Relaxed structures: P213 CoSi(100) on Pm-3m LaSn3(100)

5 cells of CoSi(100) on 4 of LaSn3(100), with [02-1] along [010]; the film is strained by −2.3% and −2.3% in the plane and +2.1% along its normal. The learned potential PET-MAD placed the film on the substrate, for up to three pairs of terminations. DFT then relaxed up to 6 Å on each side of the interface, with the rest of the substrate held and the rest of the film rigid, and the same atoms of each slab alone.

The interface (60 Co, 12 La, 60 Si and 36 Sn atoms), relaxed in r2SCAN+rVV10:
168
Lattice="9.5623 0 0 0 9.5623 0 0 0 40.32" pbc="T T F"
Sn 4.775 2.398 7.08
Sn 9.556 2.398 7.08
Sn 2.395 4.755 7.074
Sn 7.176 4.755 7.074
Sn 4.775 7.18 7.08
Sn 9.556 7.18 7.08
Sn 2.395 9.536 7.074
Sn 7.176 9.536 7.074
Sn 2.393 2.389 9.197
Sn 7.174 2.389 9.197
Sn 2.393 7.17 9.197
Sn 7.174 7.17 9.197
La 4.778 0 9.696
La 9.559 0 9.696
La 4.778 4.781 9.696
La 9.559 4.781 9.696
Sn 2.391 0 11.945
Sn 7.172 0 11.945
Sn 0 2.391 11.945
Sn 4.781 2.391 11.945
Sn 2.391 4.781 11.945
Sn 7.172 4.781 11.945
Sn 0 7.172 11.945
Sn 4.781 7.172 11.945
La 0 0 14.335
La 4.781 0 14.335
Sn 2.391 2.391 14.335
Sn 7.172 2.391 14.335
La 0 4.781 14.335
La 4.781 4.781 14.335
Sn 2.391 7.172 14.335
Sn 7.172 7.172 14.335
Sn 0.066 2.418 16.735
Sn 4.694 2.354 16.686
Sn 7.136 4.832 16.692
Sn 0.264 7.24 16.689
Sn 7.143 9.455 16.725
Sn 2.356 0.138 16.765
Sn 2.404 4.73 16.768
Sn 4.541 7.132 16.798
Sn 7.301 2.459 18.859
Sn 6.977 7.134 18.901
La 9.509 5.012 18.99
La 4.769 0.002 19.068
La 9.449 0.003 19.096
La 4.856 4.514 19.106
Sn 2.251 2.469 19.515
Sn 2.513 7.175 19.582
Co 7.78 3.476 21.273
Co 5.83 7.323 21.312
Co 3.899 1.609 21.366
Si 6.165 1.794 21.362
Co 2.022 5.385 21.394
Si 8.153 7.512 21.379
Si 2.385 9.427 21.381
Si 0.495 3.637 21.483
Co 0.105 9.236 21.498
Si 4.279 5.662 21.598
Si 6.77 5.363 21.996
Si 8.621 1.543 22.108
Si 0.982 7.251 22.143
Si 2.952 3.473 22.187
Si 4.835 9.206 22.158
Co 1.425 1.738 22.318
Co 5.266 3.679 22.316
Co 9.064 5.559 22.282
Co 3.325 7.538 22.343
Co 7.143 9.408 22.268
Co 7.303 7.074 23.534
Si 3.149 1.172 23.623
Co 5.396 1.358 23.576
Si 6.973 3.093 23.603
Co 9.206 3.244 23.572
Si 1.225 4.998 23.626
Co 3.476 5.182 23.641
Si 5.072 6.926 23.632
Si 8.859 8.824 23.646
Co 1.578 8.986 23.604
Si 8.261 5.218 24.432
Si 6.368 9.047 24.434
Co 7.849 1.192 24.506
Si 0.62 1.385 24.451
Co 2.108 3.098 24.517
Si 4.458 3.309 24.46
Co 5.948 5.025 24.51
Co 0.191 6.921 24.505
Si 2.532 7.14 24.475
Co 4.039 8.847 24.511
Co 3.87 1.581 25.81
Co 7.693 3.495 25.807
Co 1.948 5.406 25.815
Co 5.786 7.325 25.809
Co 0.039 9.226 25.813
Si 6.126 1.756 25.86
Si 0.383 3.667 25.862
Si 4.218 5.581 25.871
Si 8.034 7.488 25.859
Si 2.301 9.408 25.865
Si 8.626 1.533 26.688
Co 1.403 1.737 26.738
Si 2.889 3.446 26.688
Co 5.228 3.649 26.738
Si 6.714 5.358 26.688
Co 9.052 5.562 26.738
Si 0.976 7.271 26.688
Co 3.315 7.474 26.738
Si 4.801 9.183 26.688
Co 7.14 9.387 26.738
Co 5.38 1.34 28.04
Co 9.206 3.252 28.04
Co 3.468 5.165 28.04
Co 7.293 7.077 28.04
Co 1.556 8.99 28.04
Si 3.122 1.177 28.097
Si 6.947 3.089 28.097
Si 1.21 5.002 28.097
Si 5.035 6.914 28.097
Si 8.86 8.827 28.097
Si 0.624 1.402 28.914
Si 4.449 3.315 28.914
Si 8.274 5.227 28.914
Si 2.536 7.139 28.914
Si 6.361 9.052 28.914
Co 7.852 1.192 28.958
Co 2.115 3.104 28.958
Co 5.94 5.017 28.958
Co 0.203 6.929 28.958
Co 4.027 8.842 28.958
Co 3.864 1.592 30.233
Co 7.689 3.504 30.233
Co 1.951 5.417 30.233
Co 5.776 7.329 30.233
Co 0.039 9.242 30.233
Si 6.128 1.757 30.312
Si 0.39 3.67 30.312
Si 4.215 5.582 30.312
Si 8.04 7.495 30.312
Si 2.303 9.407 30.312
Co 1.392 1.733 31.131
Co 5.217 3.645 31.131
Co 9.041 5.558 31.131
Co 3.304 7.47 31.131
Co 7.129 9.383 31.131
Si 8.619 1.524 31.151
Si 2.882 3.436 31.151
Si 6.707 5.349 31.151
Si 0.97 7.261 31.151
Si 4.795 9.174 31.151
Co 5.366 1.378 32.418
Co 9.191 3.29 32.418
Co 3.454 5.203 32.418
Co 7.279 7.115 32.418
Co 1.541 9.028 32.418
Si 3.106 1.188 32.656
Si 6.931 3.101 32.656
Si 1.194 5.013 32.656
Si 5.019 6.926 32.656
Si 8.844 8.838 32.656
Co 7.844 1.159 33.27
Si 0.551 1.394 33.346
Co 2.106 3.072 33.27
Si 4.376 3.307 33.346
Co 5.931 4.984 33.27
Si 8.201 5.219 33.346
Co 0.194 6.897 33.27
Si 2.464 7.132 33.346
Co 4.019 8.809 33.27
Si 6.289 9.044 33.346

The strained slab of P213 CoSi(100) alone (60 Co and 60 Si atoms), relaxed in r2SCAN+rVV10:
120
Lattice="9.5623 0 0 0 9.5623 0 0 0 25.6" pbc="T T F"
Si 6.182 1.832 6.829
Si 0.445 3.745 6.829
Si 4.27 5.657 6.829
Si 8.094 7.57 6.829
Si 2.357 9.482 6.829
Co 3.911 1.594 6.878
Co 7.736 3.506 6.878
Co 1.999 5.419 6.878
Co 5.824 7.331 6.878
Co 0.086 9.244 6.878
Si 8.638 1.565 7.513
Si 2.901 3.477 7.513
Si 6.725 5.39 7.513
Si 0.988 7.302 7.513
Si 4.813 9.215 7.513
Co 1.388 1.794 7.723
Co 5.213 3.707 7.723
Co 9.038 5.619 7.723
Co 3.3 7.532 7.723
Co 7.125 9.444 7.723
Si 3.137 1.19 9.02
Co 5.397 1.365 9.005
Si 6.962 3.103 9.02
Co 9.223 3.277 9.005
Si 1.224 5.015 9.02
Co 3.485 5.189 9.005
Si 5.05 6.928 9.02
Co 7.31 7.102 9.005
Si 8.874 8.84 9.02
Co 1.573 9.014 9.005
Co 7.842 1.208 9.916
Si 0.615 1.408 9.858
Co 2.104 3.12 9.916
Si 4.44 3.321 9.858
Co 5.929 5.032 9.916
Si 8.265 5.233 9.858
Co 0.192 6.945 9.916
Si 2.528 7.145 9.858
Co 4.017 8.857 9.916
Si 6.353 9.058 9.858
Co 3.855 1.595 11.218
Co 7.68 3.508 11.218
Co 1.943 5.42 11.218
Co 5.768 7.333 11.218
Co 0.03 9.245 11.218
Si 6.112 1.77 11.269
Si 0.375 3.682 11.269
Si 4.2 5.595 11.269
Si 8.025 7.507 11.269
Si 2.287 9.42 11.269
Si 8.615 1.548 12.095
Co 1.391 1.752 12.146
Si 2.878 3.46 12.095
Co 5.216 3.664 12.146
Si 6.703 5.373 12.095
Co 9.041 5.577 12.146
Si 0.965 7.285 12.095
Co 3.304 7.489 12.146
Si 4.79 9.198 12.095
Co 7.129 9.402 12.146
Co 5.369 1.354 13.448
Co 9.194 3.267 13.448
Co 3.457 5.179 13.448
Co 7.282 7.092 13.448
Co 1.544 9.004 13.448
Si 3.111 1.192 13.504
Si 6.936 3.104 13.504
Si 1.199 5.016 13.504
Si 5.024 6.929 13.504
Si 8.848 8.841 13.504
Si 0.613 1.417 14.322
Si 4.437 3.329 14.322
Si 8.262 5.242 14.322
Si 2.525 7.154 14.322
Si 6.35 9.067 14.322
Co 7.841 1.206 14.366
Co 2.104 3.119 14.366
Co 5.929 5.031 14.366
Co 0.191 6.944 14.366
Co 4.016 8.856 14.366
Co 3.853 1.606 15.641
Co 7.678 3.519 15.641
Co 1.94 5.431 15.641
Co 5.765 7.344 15.641
Co 0.028 9.256 15.641
Si 6.116 1.772 15.719
Si 0.379 3.684 15.719
Si 4.204 5.597 15.719
Si 8.029 7.509 15.719
Si 2.291 9.422 15.719
Co 1.38 1.748 16.539
Co 5.205 3.66 16.539
Co 9.03 5.572 16.539
Co 3.293 7.485 16.539
Co 7.118 9.397 16.539
Si 8.608 1.538 16.558
Si 2.871 3.451 16.558
Si 6.696 5.363 16.558
Si 0.958 7.276 16.558
Si 4.783 9.188 16.558
Co 5.355 1.393 17.826
Co 9.18 3.305 17.826
Co 3.443 5.217 17.826
Co 7.268 7.13 17.826
Co 1.53 9.042 17.826
Si 3.095 1.203 18.064
Si 6.92 3.115 18.064
Si 1.183 5.028 18.064
Si 5.007 6.94 18.064
Si 8.832 8.853 18.064
Co 7.833 1.174 18.678
Co 2.095 3.087 18.678
Co 5.92 4.999 18.678
Co 0.183 6.911 18.678
Co 4.008 8.824 18.678
Si 0.54 1.409 18.753
Si 4.365 3.321 18.753
Si 8.19 5.234 18.753
Si 2.453 7.146 18.753
Si 6.277 9.059 18.753

The interface (60 Co, 12 La, 60 Si and 36 Sn atoms), relaxed in r2SCAN+rVV10:
168
Lattice="9.5623 0 0 0 9.5623 0 0 0 40.32" pbc="T T F"
La 4.77 0.001 7.266
La 9.551 0.001 7.266
Sn 2.377 2.389 7.265
Sn 7.159 2.389 7.265
La 4.77 4.783 7.266
La 9.551 4.783 7.266
Sn 2.377 7.17 7.265
Sn 7.159 7.17 7.265
Sn 2.391 0.004 9.522
Sn 7.172 0.004 9.522
Sn 0.001 2.393 9.524
Sn 4.782 2.393 9.524
Sn 2.391 4.785 9.522
Sn 7.172 4.785 9.522
Sn 0.001 7.175 9.524
Sn 4.782 7.175 9.524
La 0 0 11.861
La 4.781 0 11.861
Sn 2.391 2.391 11.861
Sn 7.172 2.391 11.861
La 0 4.781 11.861
La 4.781 4.781 11.861
Sn 2.391 7.172 11.861
Sn 7.172 7.172 11.861
Sn 2.391 0 14.251
Sn 7.172 0 14.251
Sn 0 2.391 14.251
Sn 4.781 2.391 14.251
Sn 2.391 4.781 14.251
Sn 7.172 4.781 14.251
Sn 0 7.172 14.251
Sn 4.781 7.172 14.251
Sn 7.154 2.344 16.45
Sn 2.4 2.402 16.423
Sn 2.456 7.187 16.397
Sn 7.117 7.173 16.375
La 9.56 4.83 16.557
La 4.827 4.72 16.703
La 9.534 9.543 16.683
La 4.737 0.031 17.031
Sn 9.421 2.376 18.874
Sn 2.193 4.571 18.89
Sn 0.489 7.189 18.899
Sn 7.593 4.918 19.241
Sn 2.226 0.523 19.381
Sn 5.018 2.738 19.433
Sn 4.629 6.895 19.414
Sn 7.204 8.609 19.384
Co 4.711 0.777 21.099
Co 6.657 6.522 21.12
Si 7.046 1.039 21.185
Co 8.556 2.756 21.203
Si 1.295 2.915 21.214
Co 0.965 8.393 21.163
Co 2.886 4.572 21.255
Si 5.159 4.782 21.281
Si 8.96 6.677 21.289
Si 3.24 8.55 21.276
Si 9.46 0.751 21.918
Si 1.839 6.446 21.947
Si 3.708 2.61 22.019
Si 7.57 4.573 22.032
Si 5.658 8.404 21.99
Co 2.216 0.939 22.066
Co 6.063 2.871 22.104
Co 4.179 6.663 22.094
Co 7.987 8.618 22.062
Co 0.334 4.774 22.187
Si 3.968 0.377 23.412
Co 6.223 0.555 23.366
Si 7.799 2.284 23.431
Co 0.483 2.45 23.39
Co 4.319 4.368 23.404
Si 5.89 6.122 23.448
Co 8.127 6.295 23.412
Si 0.153 8.035 23.412
Co 2.405 8.191 23.387
Si 2.065 4.193 23.461
Co 8.69 0.388 24.31
Si 1.451 0.59 24.256
Co 2.953 2.286 24.318
Si 5.287 2.5 24.27
Co 6.769 4.213 24.325
Si 9.107 4.421 24.29
Co 1.038 6.139 24.326
Si 3.367 6.331 24.276
Co 4.861 8.04 24.305
Si 7.196 8.259 24.254
Co 4.701 0.777 25.611
Co 8.521 2.687 25.617
Co 2.789 4.601 25.625
Co 6.615 6.523 25.616
Co 0.878 8.431 25.614
Si 6.958 0.949 25.67
Si 1.22 2.86 25.673
Si 5.047 4.779 25.682
Si 8.873 6.695 25.679
Si 3.135 8.604 25.672
Si 9.46 0.731 26.498
Co 2.236 0.935 26.549
Si 3.722 2.644 26.498
Co 6.061 2.848 26.549
Si 7.547 4.556 26.498
Co 0.323 4.76 26.549
Si 1.81 6.469 26.498
Co 4.148 6.672 26.549
Si 5.635 8.381 26.498
Co 7.973 8.585 26.549
Si 3.956 0.375 27.907
Co 6.214 0.538 27.851
Si 7.781 2.287 27.907
Co 0.476 2.45 27.851
Si 2.043 4.2 27.907
Co 4.301 4.363 27.851
Si 5.868 6.112 27.907
Co 8.126 6.275 27.851
Si 0.131 8.025 27.907
Co 2.389 8.188 27.851
Si 1.457 0.6 28.724
Si 5.282 2.513 28.724
Si 9.107 4.425 28.724
Si 3.369 6.338 28.724
Si 7.194 8.25 28.724
Co 8.686 0.39 28.768
Co 2.948 2.302 28.768
Co 6.773 4.215 28.768
Co 1.036 6.127 28.768
Co 4.861 8.04 28.768
Co 4.697 0.79 30.044
Co 8.522 2.702 30.044
Co 2.785 4.615 30.044
Co 6.61 6.527 30.044
Co 0.872 8.44 30.044
Si 6.961 0.955 30.122
Si 1.224 2.868 30.122
Si 5.048 4.78 30.122
Si 8.873 6.693 30.122
Si 3.136 8.605 30.122
Co 2.225 0.931 30.941
Co 6.05 2.843 30.941
Co 0.312 4.756 30.941
Co 4.138 6.668 30.941
Co 7.962 8.581 30.941
Si 9.453 0.722 30.961
Si 3.715 2.634 30.961
Si 7.54 4.547 30.961
Si 1.803 6.459 30.961
Si 5.628 8.371 30.961
Co 6.2 0.576 32.229
Co 0.462 2.488 32.229
Co 4.287 4.401 32.229
Co 8.112 6.313 32.229
Co 2.375 8.226 32.229
Si 3.94 0.386 32.467
Si 7.764 2.299 32.467
Si 2.027 4.211 32.467
Si 5.852 6.123 32.467
Si 0.115 8.036 32.467
Co 8.677 0.357 33.081
Co 2.94 2.27 33.081
Co 6.765 4.182 33.081
Co 1.027 6.095 33.081
Co 4.852 8.007 33.081
Si 1.385 0.592 33.156
Si 5.21 2.505 33.156
Si 9.034 4.417 33.156
Si 3.297 6.33 33.156
Si 7.122 8.242 33.156
